Relaxed surfaces of Nb4NC2 (I4/mmm)

Miller indices refer to the conventional cell with roughly a = 4.4 Å, c = 8.8 Å. A slab's termination, or an adsorbate's site, needn't be the most stable one. Unless it was free, the lattice is the bulk crystal's, which may come from another functional.

A (100) slab (8 C, 4 N and 16 Nb atoms), relaxed in r2SCAN:
28
Lattice="4.4341 0 0 0 8.8198 0 0 0 21.4312" pbc="T T F"
C 2.217 2.257 7.238
C 2.217 6.563 7.238
N 0 0 7.341
Nb 2.217 0 7.516
Nb 0 2.059 7.536
Nb 2.217 4.41 7.529
Nb 0 6.76 7.536
Nb 0 4.41 9.502
Nb 0 0 9.614
C 0 2.198 9.597
N 2.217 4.41 9.601
C 0 6.622 9.597
Nb 2.217 2.257 9.658
Nb 2.217 6.563 9.658
N 0 0 11.83
Nb 0 2.153 11.773
C 2.217 2.212 11.834
Nb 2.217 4.41 11.817
C 2.217 6.608 11.834
Nb 0 6.667 11.773
Nb 2.217 0 11.929
Nb 0 0 13.902
Nb 2.217 2.351 13.895
Nb 0 4.41 13.915
Nb 2.217 6.469 13.895
N 2.217 4.41 14.09
C 0 2.153 14.193
C 0 6.667 14.193

A (100) slab with N added as an adsorbate (16 C, 9 N and 32 Nb atoms), relaxed in r2SCAN with the first 28 atoms held:
57
Lattice="-8.8683 0 0 -4.4341 -8.8198 0 0 0 21.4312" pbc="T T F"
C -11.085 -6.563 5.988
C -6.651 -6.563 5.988
C -6.651 -2.257 5.988
C -2.217 -2.257 5.988
N -4.434 0 6.091
N 0 0 6.091
Nb -8.868 -6.76 6.286
Nb -4.434 -6.76 6.286
Nb -6.651 -4.41 6.279
Nb -2.217 -4.41 6.279
Nb -8.868 -2.059 6.286
Nb -4.434 -2.059 6.286
Nb -6.651 0 6.266
Nb -2.217 0 6.266
C -8.868 -6.622 8.347
C -4.434 -6.622 8.347
Nb -8.868 -4.41 8.252
Nb -4.434 -4.41 8.252
C -8.868 -2.198 8.347
C -4.434 -2.198 8.347
Nb -11.085 -6.563 8.408
Nb -6.651 -6.563 8.408
N -6.651 -4.41 8.351
N -2.217 -4.41 8.351
Nb -6.651 -2.257 8.408
Nb -2.217 -2.257 8.408
Nb -4.434 0 8.364
Nb 0 0 8.364
Nb -8.847 -6.646 10.518
Nb -4.455 -6.646 10.518
Nb -8.889 -2.174 10.518
Nb -4.413 -2.174 10.518
Nb -2.217 0 10.549
C -11.085 -6.607 10.585
C -6.651 -6.613 10.594
Nb -11.085 -4.413 10.58
Nb -6.651 -4.407 10.58
C -6.651 -2.212 10.585
C -2.217 -2.206 10.594
Nb -6.651 0 10.579
N -4.434 0 10.602
N 0 0 10.602
Nb -11.085 -6.549 12.638
Nb -8.868 -4.41 12.615
Nb -4.434 -4.41 12.615
Nb -6.651 -2.271 12.638
Nb -6.651 -6.472 12.652
Nb -2.217 -2.348 12.652
Nb -8.716 0 12.66
Nb -4.586 0 12.66
N -11.085 -4.425 12.833
N -6.651 -4.395 12.833
N -6.651 0 12.81
C -8.831 -6.647 12.92
C -4.471 -6.647 12.92
C -8.905 -2.173 12.92
C -4.397 -2.173 12.92

A (100) slab (16 C, 8 N and 32 Nb atoms), relaxed in HSE06+D4 with the first 28 atoms held:
56
Lattice="-8.8683 0 0 -4.4341 -8.8198 0 0 0 21.4312" pbc="T T F"
C -11.085 -6.563 5.988
C -6.651 -6.563 5.988
C -6.651 -2.257 5.988
C -2.217 -2.257 5.988
N -4.434 0 6.091
N 0 0 6.091
Nb -8.868 -6.76 6.286
Nb -4.434 -6.76 6.286
Nb -6.651 -4.41 6.279
Nb -2.217 -4.41 6.279
Nb -8.868 -2.059 6.286
Nb -4.434 -2.059 6.286
Nb -6.651 0 6.266
Nb -2.217 0 6.266
C -8.868 -6.622 8.347
C -4.434 -6.622 8.347
Nb -8.868 -4.41 8.252
Nb -4.434 -4.41 8.252
C -8.868 -2.198 8.347
C -4.434 -2.198 8.347
Nb -11.085 -6.563 8.408
Nb -6.651 -6.563 8.408
N -6.651 -4.41 8.351
N -2.217 -4.41 8.351
Nb -6.651 -2.257 8.408
Nb -2.217 -2.257 8.408
Nb -4.434 0 8.364
Nb 0 0 8.364
Nb -8.868 -6.69 10.49
Nb -4.434 -6.69 10.49
C -11.085 -6.607 10.55
C -6.651 -6.607 10.55
Nb -6.651 -4.41 10.532
Nb -2.217 -4.41 10.532
C -6.651 -2.213 10.55
C -2.217 -2.213 10.55
Nb -8.868 -2.13 10.49
Nb -4.434 -2.13 10.49
N -4.434 0 10.549
N 0 0 10.549
Nb -6.651 0 10.635
Nb -2.217 0 10.635
Nb -11.085 -6.455 12.583
Nb -6.651 -6.455 12.583
Nb -8.868 -4.41 12.596
Nb -4.434 -4.41 12.596
Nb -6.651 -2.365 12.583
Nb -2.217 -2.365 12.583
Nb -4.434 0 12.592
Nb 0 0 12.592
N -6.651 -4.41 12.78
N -2.217 -4.41 12.78
C -8.868 -6.668 12.867
C -4.434 -6.668 12.867
C -8.868 -2.152 12.867
C -4.434 -2.152 12.867

A (100) slab with N added as an adsorbate (16 C, 9 N and 32 Nb atoms), relaxed in HSE06+D4 with the first 28 atoms held:
57
Lattice="-8.8683 0 0 -4.4341 -8.8198 0 0 0 21.4312" pbc="T T F"
C -11.085 -6.563 5.988
C -6.651 -6.563 5.988
C -6.651 -2.257 5.988
C -2.217 -2.257 5.988
N -4.434 0 6.091
N 0 0 6.091
Nb -8.868 -6.76 6.286
Nb -4.434 -6.76 6.286
Nb -6.651 -4.41 6.279
Nb -2.217 -4.41 6.279
Nb -8.868 -2.059 6.286
Nb -4.434 -2.059 6.286
Nb -6.651 0 6.266
Nb -2.217 0 6.266
C -8.868 -6.622 8.347
C -4.434 -6.622 8.347
Nb -8.868 -4.41 8.252
Nb -4.434 -4.41 8.252
C -8.868 -2.198 8.347
C -4.434 -2.198 8.347
Nb -11.085 -6.563 8.408
Nb -6.651 -6.563 8.408
N -6.651 -4.41 8.351
N -2.217 -4.41 8.351
Nb -6.651 -2.257 8.408
Nb -2.217 -2.257 8.408
Nb -4.434 0 8.364
Nb 0 0 8.364
Nb -8.845 -6.663 10.486
Nb -4.458 -6.663 10.486
C -11.085 -6.608 10.549
Nb -11.085 -4.414 10.54
Nb -6.651 -4.406 10.54
Nb -8.892 -2.157 10.486
C -6.651 -2.211 10.549
Nb -4.41 -2.157 10.486
Nb -6.651 0 10.545
Nb -2.217 0 10.509
C -6.651 -6.614 10.558
C -2.217 -2.206 10.558
N -8.867 0 10.563
N -4.435 0 10.563
Nb -8.868 -4.41 12.539
Nb -4.434 -4.41 12.539
Nb -11.085 -6.549 12.578
Nb -6.651 -6.461 12.591
Nb -2.217 -2.359 12.591
Nb -6.651 -2.271 12.578
Nb -8.7 0 12.597
Nb -4.602 0 12.597
C -8.832 -6.646 12.846
C -4.471 -6.646 12.846
N -11.085 -4.427 12.762
N -6.651 -4.393 12.762
C -8.905 -2.174 12.846
C -4.398 -2.174 12.846
N -6.651 0 12.757
